Relaxed structures from a DFT study of the reaction Y* + TiCl4(g) → [1 Ti in Y's place, with 1 Cl adsorbed]* + YCl3(g) at a top Y atom (originally bonded to 5 O) on bare bixbyite Y2O3(111)

They can include metastable forms and reference structures, such as a clean host or a free molecule. Learned potentials proposed many of the starting structures, and made any amorphous part.

A slab (ClO72TiY47), relaxed in r2SCAN+rVV10 with the first 40 atoms held:
121
Lattice="14.9658 0 0 -7.4829 12.9608 0 0 0 27.5" pbc="T T F"
O -0.028 6.558 6
O -1.793 9.699 6
O 1.81 9.658 6
O 3.585 6.307 6.317
O -3.818 6.697 6.316
O 0.222 12.912 6.317
O 9.199 3.11 6.449
O 7.665 6.412 6.45
O 10.955 0.029 6.457
O 5.573 3.434 6.451
O 2.027 3.454 6.459
O 9.457 9.473 6.458
Y -0.003 8.639 6.75
Y 7.278 2.026 6.811
Y 9.565 5.29 6.811
Y 5.596 5.64 6.811
Y -1.866 5.791 6.893
Y 3.394 8.45 6.894
Y -1.538 11.675 6.894
Y 11.103 2.109 7.04
Y 3.754 2.286 7.041
Y 1.62 5.534 7.039
Y 7.582 8.562 7.041
Y -3.504 8.785 7.039
Y 1.873 11.597 7.039
Y 0.318 2.337 7.259
Y -5.621 11.512 7.259
Y 5.294 12.068 7.259
O 1.976 0.774 7.368
O 13.301 1.325 7.368
O 7.161 10.857 7.368
O 5.379 0.816 7.641
O 11.563 4.25 7.64
O 5.496 7.889 7.642
O -0.355 4.382 7.806
O 3.86 10.463 7.805
O -3.515 11.071 7.805
O -1.696 7.598 8.076
O 1.743 7.694 8.076
O -0.058 10.624 8.076
O 7.541 2.309 8.971
O 5.677 5.274 8.983
O 9.207 5.389 8.992
O 11.002 1.914 9.207
O 3.627 2.486 9.217
O 7.824 8.562 9.217
O 2.033 12.122 9.33
O 0.28 2.11 9.448
O 2.007 5.142 9.366
O -4.065 8.641 9.366
O -5.807 11.654 9.434
O 5.515 12.162 9.44
Y 2.134 0.881 9.834
Y 5.586 1.318 9.825
Y 11.029 4.153 9.791
Y 5.842 7.467 9.811
Y 7.171 10.669 9.826
Y 13.122 1.401 9.871
Y 0.01 4.331 10.016
Y 7.453 4.324 10.006
Y -3.753 10.795 10.013
Y 3.732 10.795 10.017
Y 9.098 1.153 10.164
Y 3.936 4.481 10.231
Y 1.83 7.27 10.222
Y 9.382 7.285 10.239
Y -2.142 7.761 10.203
Y 0.298 10.922 10.209
O -0.284 6.54 10.61
O 1.996 9.461 10.638
O -1.716 9.939 10.572
O -2.004 3.529 10.673
O 5.451 9.469 10.664
O -3.45 12.939 10.673
O 7.168 0.068 10.832
O 11.337 6.133 10.811
O 3.96 6.743 10.827
O 5.755 3.236 11.057
O 9.283 3.348 11.076
O 7.397 6.354 11.059
O 13.123 0.994 12.021
O 1.7 1.064 11.966
O 7.545 10.98 11.951
O 0.336 4.256 12.239
O -3.985 10.524 12.231
O 3.652 11.189 12.194
O 9.501 0.846 12.256
O 3.417 4.387 12.406
O 9.592 7.731 12.464
O 0.253 10.717 12.52
O -2.014 7.841 12.649
O 1.653 7.356 12.715
Y -0.312 6.327 12.79
Y -1.868 10.098 12.757
Ti 9.357 3.023 12.94
Y 2.191 9.648 12.88
Y -1.64 3.126 12.959
Y 11.218 6.26 12.966
Y 3.834 6.563 13.001
Y 5.61 10.024 12.977
Y -3.964 12.826 12.987
Y 7.556 0.008 13.062
Y 9.018 9.923 13.143
Y 11.433 0.156 13.231
Y 1.868 2.856 13.156
Y 5.442 3.368 13.203
Y 7.667 6.569 13.207
Y 14.934 0.012 13.274
O 7.619 2.41 13.438
O 9.347 4.901 13.351
O 11.064 2.56 13.489
O 4.022 8.635 13.541
O -1.922 12.181 13.508
O -2.009 5.181 13.616
O 5.752 5.528 13.591
O 3.862 1.961 13.705
O 7.251 8.649 13.661
O -0.008 2.1 14.019
O -5.702 11.905 14.015
O 5.662 11.958 14.014
Cl 1.955 11.873 14.894

A slab (ClO72TiY47), relaxed in r2SCAN+rVV10 with the first 40 atoms held:
121
Lattice="14.9658 0 0 -7.4829 12.9608 0 0 0 27.5" pbc="T T F"
O -0.028 6.558 6
O -1.793 9.699 6
O 1.81 9.658 6
O 3.585 6.307 6.317
O -3.818 6.697 6.316
O 0.222 12.912 6.317
O 9.199 3.11 6.449
O 7.665 6.412 6.45
O 10.955 0.029 6.457
O 5.573 3.434 6.451
O 2.027 3.454 6.459
O 9.457 9.473 6.458
Y -0.003 8.639 6.75
Y 7.278 2.026 6.811
Y 9.565 5.29 6.811
Y 5.596 5.64 6.811
Y -1.866 5.791 6.893
Y 3.394 8.45 6.894
Y -1.538 11.675 6.894
Y 11.103 2.109 7.04
Y 3.754 2.286 7.041
Y 1.62 5.534 7.039
Y 7.582 8.562 7.041
Y -3.504 8.785 7.039
Y 1.873 11.597 7.039
Y 0.318 2.337 7.259
Y -5.621 11.512 7.259
Y 5.294 12.068 7.259
O 1.976 0.774 7.368
O 13.301 1.325 7.368
O 7.161 10.857 7.368
O 5.379 0.816 7.641
O 11.563 4.25 7.64
O 5.496 7.889 7.642
O -0.355 4.382 7.806
O 3.86 10.463 7.805
O -3.515 11.071 7.805
O -1.696 7.598 8.076
O 1.743 7.694 8.076
O -0.058 10.624 8.076
O 7.559 2.299 8.973
O 5.696 5.276 8.978
O 9.216 5.389 8.998
O 10.989 1.912 9.208
O 3.625 2.477 9.212
O 7.821 8.564 9.224
O 2.006 5.131 9.346
O 2.03 12.138 9.329
O 0.28 2.101 9.437
O -4.043 8.645 9.384
O -5.8 11.653 9.448
O 5.512 12.164 9.436
Y 5.563 1.337 9.802
Y 13.134 1.414 9.819
Y 11.032 4.16 9.794
Y 5.819 7.457 9.833
Y 7.174 10.664 9.832
Y 2.126 0.892 9.879
Y 0.01 4.332 10.015
Y 7.454 4.326 10.003
Y -3.742 10.795 10.024
Y 3.739 10.807 10.006
Y 9.106 1.156 10.181
Y 3.937 4.485 10.217
Y 1.828 7.239 10.214
Y 9.388 7.292 10.244
Y -2.104 7.743 10.226
Y 0.304 10.928 10.192
O -2.013 3.513 10.647
O -0.29 6.499 10.638
O 1.98 9.481 10.564
O -1.677 9.938 10.617
O 5.437 9.476 10.672
O -3.443 12.942 10.688
O 7.135 0.07 10.802
O 11.346 6.141 10.822
O 3.95 6.719 10.851
O 5.781 3.222 11.046
O 9.29 3.331 11.103
O 7.401 6.35 11.061
O 13.147 0.976 11.964
O 1.704 1.079 12.012
O 7.533 10.966 11.96
O 0.315 4.194 12.205
O -3.973 10.507 12.244
O 3.626 11.168 12.218
O 9.467 0.703 12.297
O 3.444 4.317 12.332
O 1.634 7.418 12.521
O 9.582 7.729 12.468
O -1.976 7.834 12.702
O 0.325 10.794 12.66
Y 2.182 9.545 12.754
Y -1.859 10.088 12.79
Y -1.625 3.123 12.934
Y -0.226 6.244 12.887
Y 7.425 0.094 12.951
Ti 9.349 3.079 12.969
Y 11.258 6.303 12.975
Y 5.586 9.996 12.989
Y -3.992 12.845 13.002
Y 11.511 0.193 13.106
Y 3.709 6.475 13.106
Y 9.013 9.913 13.145
Y 5.402 3.387 13.188
Y 7.634 6.576 13.21
Y 14.955 0.013 13.275
Y 1.86 2.94 13.285
O 7.62 2.42 13.437
O 9.349 4.907 13.387
O 11.048 2.525 13.461
O 3.989 8.598 13.545
O -1.951 12.17 13.533
O -2.019 5.153 13.59
O 5.722 5.535 13.582
O 3.869 1.955 13.734
O 7.24 8.65 13.676
O -0.054 2.073 14.019
O -5.711 11.889 14.029
O 5.626 11.966 14.009
Cl 1.762 5.362 14.902

A slab (ClO72TiY47), relaxed in r2SCAN+rVV10 with the first 40 atoms held:
121
Lattice="14.9658 0 0 -7.4829 12.9608 0 0 0 27.5" pbc="T T F"
O -0.028 6.558 6
O -1.793 9.699 6
O 1.81 9.658 6
O 3.585 6.307 6.317
O -3.818 6.697 6.316
O 0.222 12.912 6.317
O 9.199 3.11 6.449
O 7.665 6.412 6.45
O 10.955 0.029 6.457
O 5.573 3.434 6.451
O 2.027 3.454 6.459
O 9.457 9.473 6.458
Y -0.003 8.639 6.75
Y 7.278 2.026 6.811
Y 9.565 5.29 6.811
Y 5.596 5.64 6.811
Y -1.866 5.791 6.893
Y 3.394 8.45 6.894
Y -1.538 11.675 6.894
Y 11.103 2.109 7.04
Y 3.754 2.286 7.041
Y 1.62 5.534 7.039
Y 7.582 8.562 7.041
Y -3.504 8.785 7.039
Y 1.873 11.597 7.039
Y 0.318 2.337 7.259
Y -5.621 11.512 7.259
Y 5.294 12.068 7.259
O 1.976 0.774 7.368
O 13.301 1.325 7.368
O 7.161 10.857 7.368
O 5.379 0.816 7.641
O 11.563 4.25 7.64
O 5.496 7.889 7.642
O -0.355 4.382 7.806
O 3.86 10.463 7.805
O -3.515 11.071 7.805
O -1.696 7.598 8.076
O 1.743 7.694 8.076
O -0.058 10.624 8.076
O 7.556 2.291 8.98
O 5.679 5.265 8.978
O 9.207 5.365 8.992
O 10.991 1.917 9.217
O 3.626 2.49 9.21
O 7.813 8.569 9.216
O 2.023 12.117 9.344
O 0.283 2.105 9.435
O 2.021 5.127 9.35
O -4.051 8.652 9.358
O -5.808 11.658 9.437
O 5.507 12.158 9.45
Y 2.131 0.876 9.829
Y 5.566 1.332 9.803
Y 13.126 1.413 9.826
Y 11.035 4.186 9.819
Y 5.848 7.466 9.809
Y 7.187 10.665 9.875
Y 0.016 4.32 10.003
Y 7.457 4.321 10.004
Y -3.742 10.796 10.024
Y 3.734 10.798 10.018
Y 9.109 1.144 10.192
Y 3.944 4.478 10.227
Y 1.833 7.233 10.196
Y 9.389 7.289 10.225
Y -2.131 7.764 10.21
Y 0.27 10.909 10.217
O -0.264 6.51 10.567
O 1.961 9.448 10.611
O -1.709 9.961 10.644
O -1.995 3.523 10.657
O 5.436 9.465 10.685
O -3.453 12.958 10.664
O 7.13 0.06 10.807
O 11.334 6.165 10.847
O 3.966 6.737 10.822
O 7.377 6.333 11.05
O 5.754 3.228 11.059
O 9.286 3.337 11.115
O 13.133 0.993 11.973
O 1.681 1.066 11.958
O 7.543 10.953 12.003
O 0.33 4.237 12.226
O -4.015 10.56 12.21
O 3.616 11.152 12.233
O 9.464 0.657 12.293
O 3.412 4.385 12.403
O 9.51 7.747 12.366
O -1.912 7.823 12.523
O 1.669 7.316 12.665
O 0.298 10.759 12.708
Y -0.308 6.307 12.755
Y 2.171 9.543 12.788
Y -1.652 3.157 12.941
Y -1.965 10.062 12.885
Y 7.425 0.062 12.956
Ti 9.35 3.13 12.986
Y 3.851 6.548 12.995
Y 5.618 10.01 13.003
Y -3.999 12.828 12.978
Y 11.497 0.196 13.108
Y -3.706 6.489 13.073
Y 1.851 2.85 13.157
Y 5.423 3.382 13.201
Y 7.67 6.595 13.198
Y 9.091 9.876 13.277
Y 7.46 12.953 13.274
O 7.624 2.438 13.434
O 9.364 4.941 13.402
O 11.04 2.53 13.463
O -1.97 12.186 13.515
O -2.034 5.205 13.575
O 5.752 5.529 13.588
O 3.999 8.623 13.572
O 3.853 1.968 13.702
O 7.238 8.645 13.704
O -0.037 2.102 14.002
O -5.714 11.941 14.028
O 5.619 11.979 14.022
Cl -3.74 8.716 14.906
